Relaxed structures from a DFT study of an adlayer of atomic H on Al/Cu-terminated θ-CuAl2(101)

They can include metastable forms and reference structures, such as a clean host or a free molecule. Learned potentials proposed many of the starting structures, and made any amorphous part.

A slab (48 Al and 24 Cu atoms), relaxed in rev-vdW-DF2 with the first 30 atoms held:
72
Lattice="12.0884 0 0 -3.0221 11.6434 0 0 0 22.5" pbc="T T F"
Al 3.979 2.763 6
Al 10.023 2.763 6
Al 0.957 6.644 6
Al 7.001 6.644 6
Al -2.065 10.525 6
Al 3.979 10.525 6
Cu 0 1.254 6.348
Cu 6.044 1.254 6.348
Cu 3.022 5.135 6.348
Cu 9.066 5.135 6.348
Cu 0 9.016 6.348
Cu 6.044 9.016 6.348
Al 0.957 3.626 6.696
Al 7.001 3.626 6.696
Al 3.979 7.507 6.696
Al 10.023 7.507 6.696
Al 0.957 11.388 6.696
Al 7.001 11.388 6.696
Al 2.065 1.235 7.896
Al 8.11 1.235 7.896
Al -0.957 5.116 7.896
Al 5.088 5.116 7.896
Al 2.065 8.997 7.896
Al 8.11 8.997 7.896
Cu 3.022 3.607 8.244
Cu 9.066 3.607 8.244
Cu 0 7.488 8.244
Cu 6.044 7.488 8.244
Cu 3.022 11.369 8.244
Cu 9.066 11.369 8.244
Al 5.072 2.083 8.591
Al 11.115 2.083 8.591
Al 2.049 5.964 8.591
Al 8.094 5.964 8.591
Al -0.973 9.845 8.591
Al 5.072 9.846 8.591
Al 0.967 3.566 9.757
Al 7.012 3.565 9.758
Al 3.99 7.447 9.756
Al 10.034 7.447 9.757
Al 0.967 11.328 9.757
Al 7.012 11.327 9.757
Cu 3.01 2.043 10.148
Cu 9.054 2.042 10.15
Cu -0.012 5.925 10.148
Cu 6.032 5.923 10.148
Cu 3.01 9.805 10.149
Cu 9.054 9.805 10.148
Al 0.966 0.493 10.507
Al 7.011 0.494 10.506
Al 3.989 4.375 10.505
Al 10.033 4.375 10.506
Al 0.965 8.257 10.506
Al 7.011 8.255 10.506
Al 5.047 1.996 11.65
Al 2.024 5.877 11.649
Al 5.046 9.757 11.65
Al 11.09 1.995 11.65
Al 8.069 5.876 11.65
Al -0.998 9.757 11.65
Cu 3.045 0.426 12.032
Cu 9.091 0.423 12.032
Cu 0.023 4.307 12.032
Cu 6.067 4.307 12.033
Cu 3.044 8.188 12.032
Cu 9.09 8.187 12.032
Al 1.663 2.518 12.346
Al 7.712 2.521 12.344
Al -1.355 6.401 12.344
Al 4.688 6.402 12.344
Al 1.666 10.284 12.344
Al 7.711 10.28 12.345
